Relaxed structures: SnTiF6

One point defect at a time was put into SnTiF6: Sn-on-Ti antisite; H interstitial. The perfect cell has 48 atoms. Its lattice was held, and the atoms relaxed.

SnTiF6 (C2/c), relaxed in r2SCAN:
{"group": "C2/c", "cell": {"a": 9.757, "b": 5.016, "c": 9.918, "beta": 103.48}, "sites": [["F", "8f", 0.0932, 0.4168, 0.8774], ["F", "8f", 0.1436, 0.0525, 0.4968], ["F", "8f", 0.1858, 0.3752, 0.1536], ["Sn", "4e", 0, 0.242, 0.25], ["Ti", "4c", 0.25, 0.25, 0]]}

SnTiF6 (C2/c), relaxed in PBEsol:
{"group": "C2/c", "cell": {"a": 9.967, "b": 5.237, "c": 10.202, "beta": 105.55}, "sites": [["F", "8f", 0.1039, 0.4225, 0.8724], ["F", "8f", 0.1432, 0.0426, 0.4725], ["F", "8f", 0.1733, 0.3467, 0.1422], ["Sn", "4e", 0, 0.2439, 0.25], ["Ti", "4c", 0.25, 0.25, 0]]}

SnTiF6 (C2/c), relaxed in r2SCAN+D3(BJ):
{"group": "C2/c", "cell": {"a": 9.663, "b": 4.954, "c": 9.751, "beta": 103.09}, "sites": [["F", "8f", 0.0883, 0.4156, 0.8809], ["F", "8f", 0.1437, 0.0555, 0.5037], ["F", "8f", 0.1919, 0.3801, 0.1596], ["Sn", "4e", 0, 0.2381, 0.25], ["Ti", "4c", 0.25, 0.25, 0]]}

A neutral Sn-on-Ti antisite in SnTiF6 (C2/c), 48-atom cell, relaxed in r2SCAN:
{"group": "P-1", "cell": {"a": 8.967, "b": 8.967, "c": 9.918, "alpha": 97.28, "beta": 97.28, "gamma": 114.08}, "sites": [["F", "2i", 0.0006, 0.7813, 0.4845], ["F", "2i", 0.0338, 0.1647, 0.0041], ["F", "2i", 0.0709, 0.625, 0.8817], ["F", "2i", 0.1071, 0.0366, 0.3365], ["F", "2i", 0.1171, 0.558, 0.3721], ["F", "2i", 0.1466, 0.7349, 0.1581], ["F", "2i", 0.2039, 0.9409, 0.8483], ["F", "2i", 0.2225, 0.6415, 0.6473], ["F", "2i", 0.2235, 0.1082, 0.6252], ["F", "2i", 0.2766, 0.0518, 0.1216], ["F", "2i", 0.2928, 0.4841, 0.0142], ["F", "2i", 0.3235, 0.4534, 0.4946], ["F", "2i", 0.3395, 0.8678, 0.4913], ["F", "2i", 0.3796, 0.8374, 0.0122], ["F", "2i", 0.3987, 0.2849, 0.8808], ["F", "2i", 0.4332, 0.6747, 0.3394], ["F", "2i", 0.4585, 0.2374, 0.3809], ["F", "2i", 0.4984, 0.6007, 0.8442], ["Sn", "1b", 0, 0, 0.5], ["Sn", "2i", 0.0884, 0.4166, 0.7476], ["Sn", "2i", 0.2608, 0.265, 0.2457], ["Sn", "2i", 0.4318, 0.0869, 0.7551], ["Ti", "1e", 0.5, 0.5, 0], ["Ti", "2i", 0.1705, 0.8364, 0.0027], ["Ti", "2i", 0.331, 0.6621, 0.4947]]}

A neutral Sn-on-Ti antisite in SnTiF6 (C2/c), 48-atom cell, relaxed in PBEsol:
{"group": "P-1", "cell": {"a": 9.303, "b": 9.303, "c": 10.202, "alpha": 98.26, "beta": 98.26, "gamma": 115.22}, "sites": [["F", "2i", 0.0138, 0.7958, 0.4453], ["F", "2i", 0.0228, 0.1547, 0.0486], ["F", "2i", 0.0853, 0.6355, 0.8822], ["F", "2i", 0.0986, 0.7348, 0.1437], ["F", "2i", 0.1117, 0.0858, 0.3542], ["F", "2i", 0.1174, 0.5673, 0.3575], ["F", "2i", 0.2139, 0.1005, 0.6336], ["F", "2i", 0.2147, 0.6307, 0.6286], ["F", "2i", 0.2525, 0.9492, 0.8696], ["F", "2i", 0.2658, 0.0424, 0.1332], ["F", "2i", 0.2886, 0.4573, 0.0039], ["F", "2i", 0.3035, 0.4469, 0.4696], ["F", "2i", 0.3483, 0.8637, 0.4946], ["F", "2i", 0.3669, 0.8271, 0.05], ["F", "2i", 0.4171, 0.2916, 0.878], ["F", "2i", 0.4249, 0.6727, 0.3377], ["F", "2i", 0.4739, 0.2576, 0.3878], ["F", "2i", 0.4882, 0.5936, 0.8501], ["Sn", "1b", 0, 0, 0.5], ["Sn", "2i", 0.1008, 0.4259, 0.7572], ["Sn", "2i", 0.2761, 0.2779, 0.2528], ["Sn", "2i", 0.4407, 0.0969, 0.7485], ["Ti", "1e", 0.5, 0.5, 0], ["Ti", "2i", 0.1704, 0.8422, 0.0037], ["Ti", "2i", 0.3207, 0.658, 0.4864]]}

A neutral Sn-on-Ti antisite in SnTiF6 (C2/c), 48-atom cell, relaxed in r2SCAN+D3(BJ):
{"group": "P-1", "cell": {"a": 8.864, "b": 8.864, "c": 9.751, "alpha": 97.09, "beta": 97.09, "gamma": 113.94}, "sites": [["F", "2i", 0.002, 0.2209, 0.504], ["F", "2i", 0.0379, 0.1664, 0.997], ["F", "2i", 0.0619, 0.6183, 0.883], ["F", "2i", 0.1032, 0.0222, 0.3303], ["F", "2i", 0.1156, 0.5566, 0.3771], ["F", "2i", 0.1544, 0.7371, 0.1615], ["F", "2i", 0.1886, 0.9346, 0.8397], ["F", "2i", 0.2275, 0.6483, 0.6553], ["F", "2i", 0.2284, 0.1132, 0.622], ["F", "2i", 0.2786, 0.0544, 0.1163], ["F", "2i", 0.292, 0.4889, 0.015], ["F", "2i", 0.3283, 0.4563, 0.5016], ["F", "2i", 0.3381, 0.8722, 0.4916], ["F", "2i", 0.3774, 0.8362, 0.9997], ["F", "2i", 0.3943, 0.2813, 0.8837], ["F", "2i", 0.4318, 0.6758, 0.3368], ["F", "2i", 0.4526, 0.2294, 0.3814], ["F", "2i", 0.4993, 0.598, 0.8391], ["Sn", "1b", 0, 0, 0.5], ["Sn", "2i", 0.0873, 0.4134, 0.7482], ["Sn", "2i", 0.2549, 0.2622, 0.2452], ["Sn", "2i", 0.4305, 0.0831, 0.7546], ["Ti", "1e", 0.5, 0.5, 0], ["Ti", "2i", 0.1683, 0.835, 0.0003], ["Ti", "2i", 0.3325, 0.6647, 0.4975]]}

A neutral H interstitial in SnTiF6 (C2/c), 48-atom cell, spin-polarized, relaxed in r2SCAN:
{"group": "P-1", "cell": {"a": 8.967, "b": 8.967, "c": 9.918, "alpha": 97.28, "beta": 97.28, "gamma": 114.08}, "sites": [["F", "2i", 0.003, 0.7957, 0.4914], ["F", "2i", 0.0484, 0.1711, 0.0129], ["F", "2i", 0.0604, 0.6198, 0.8725], ["F", "2i", 0.0973, 0.0268, 0.3418], ["F", "2i", 0.1261, 0.5713, 0.3837], ["F", "2i", 0.1266, 0.7228, 0.159], ["F", "2i", 0.1933, 0.9484, 0.8473], ["F", "2i", 0.2151, 0.1024, 0.6182], ["F", "2i", 0.2411, 0.6805, 0.6496], ["F", "2i", 0.267, 0.0497, 0.1276], ["F", "2i", 0.2941, 0.4967, 0.0014], ["F", "2i", 0.3273, 0.4591, 0.5191], ["F", "2i", 0.3705, 0.8941, 0.4849], ["F", "2i", 0.3729, 0.8385, 0.0082], ["F", "2i", 0.3916, 0.2874, 0.8767], ["F", "2i", 0.4318, 0.6684, 0.343], ["F", "2i", 0.4472, 0.2283, 0.3845], ["F", "2i", 0.4779, 0.3902, 0.1513], ["H", "1f", 0.5, 0, 0.5], ["Sn", "2i", 0.0862, 0.4205, 0.7499], ["Sn", "2i", 0.2382, 0.25, 0.2391], ["Sn", "2i", 0.4112, 0.0784, 0.7646], ["Ti", "1b", 0, 0, 0.5], ["Ti", "1e", 0.5, 0.5, 0], ["Ti", "2i", 0.1626, 0.8319, 0.0028], ["Ti", "2i", 0.3411, 0.6587, 0.5005]]}

A neutral H interstitial in SnTiF6 (C2/c), 48-atom cell, spin-polarized, relaxed in PBEsol:
{"group": "P-1", "cell": {"a": 9.303, "b": 9.303, "c": 10.202, "alpha": 98.26, "beta": 98.26, "gamma": 115.22}, "sites": [["F", "2i", 0.0151, 0.8108, 0.438], ["F", "2i", 0.0376, 0.1624, 0.0442], ["F", "2i", 0.077, 0.6342, 0.8778], ["F", "2i", 0.0828, 0.7222, 0.146], ["F", "2i", 0.1049, 0.0907, 0.3659], ["F", "2i", 0.1253, 0.5785, 0.366], ["F", "2i", 0.2026, 0.0869, 0.6259], ["F", "2i", 0.2348, 0.6797, 0.634], ["F", "2i", 0.2411, 0.9595, 0.8776], ["F", "2i", 0.2502, 0.038, 0.1432], ["F", "2i", 0.2898, 0.4723, 0.9893], ["F", "2i", 0.3071, 0.4597, 0.4951], ["F", "2i", 0.3595, 0.829, 0.0512], ["F", "2i", 0.3724, 0.8953, 0.4862], ["F", "2i", 0.4106, 0.2939, 0.8719], ["F", "2i", 0.4305, 0.6802, 0.3431], ["F", "2i", 0.46, 0.2379, 0.3863], ["F", "2i", 0.4848, 0.3909, 0.1437], ["H", "1f", 0.5, 0, 0.5], ["Sn", "2i", 0.1006, 0.433, 0.7526], ["Sn", "2i", 0.2641, 0.2663, 0.2499], ["Sn", "2i", 0.4219, 0.0869, 0.759], ["Ti", "1b", 0, 0, 0.5], ["Ti", "1e", 0.5, 0.5, 0], ["Ti", "2i", 0.1591, 0.836, 0.0079], ["Ti", "2i", 0.3314, 0.6624, 0.4913]]}

A neutral H interstitial in SnTiF6 (C2/c), 48-atom cell, spin-polarized, relaxed in r2SCAN+D3(BJ):
{"group": "P-1", "cell": {"a": 8.864, "b": 8.864, "c": 9.751, "alpha": 97.09, "beta": 97.09, "gamma": 113.94}, "sites": [["F", "2i", 0.0001, 0.7933, 0.5023], ["F", "2i", 0.0496, 0.1719, 0.0043], ["F", "2i", 0.0548, 0.6145, 0.8743], ["F", "2i", 0.0946, 0.0135, 0.3365], ["F", "2i", 0.1229, 0.5678, 0.388], ["F", "2i", 0.138, 0.7259, 0.1643], ["F", "2i", 0.1817, 0.9427, 0.8401], ["F", "2i", 0.219, 0.1057, 0.6156], ["F", "2i", 0.2438, 0.6805, 0.6556], ["F", "2i", 0.2727, 0.0531, 0.1231], ["F", "2i", 0.294, 0.5007, 0.005], ["F", "2i", 0.3311, 0.4576, 0.5225], ["F", "2i", 0.3683, 0.8946, 0.4841], ["F", "2i", 0.3742, 0.8384, 0.9971], ["F", "2i", 0.3859, 0.2832, 0.8804], ["F", "2i", 0.429, 0.6662, 0.3389], ["F", "2i", 0.4432, 0.2246, 0.386], ["F", "2i", 0.4809, 0.3946, 0.1572], ["H", "1f", 0.5, 0, 0.5], ["Sn", "2i", 0.0856, 0.4165, 0.7498], ["Sn", "2i", 0.2339, 0.2478, 0.2385], ["Sn", "2i", 0.4103, 0.0749, 0.7663], ["Ti", "1b", 0, 0, 0.5], ["Ti", "1e", 0.5, 0.5, 0], ["Ti", "2i", 0.1629, 0.8305, 0.0022], ["Ti", "2i", 0.3418, 0.6577, 0.5013]]}
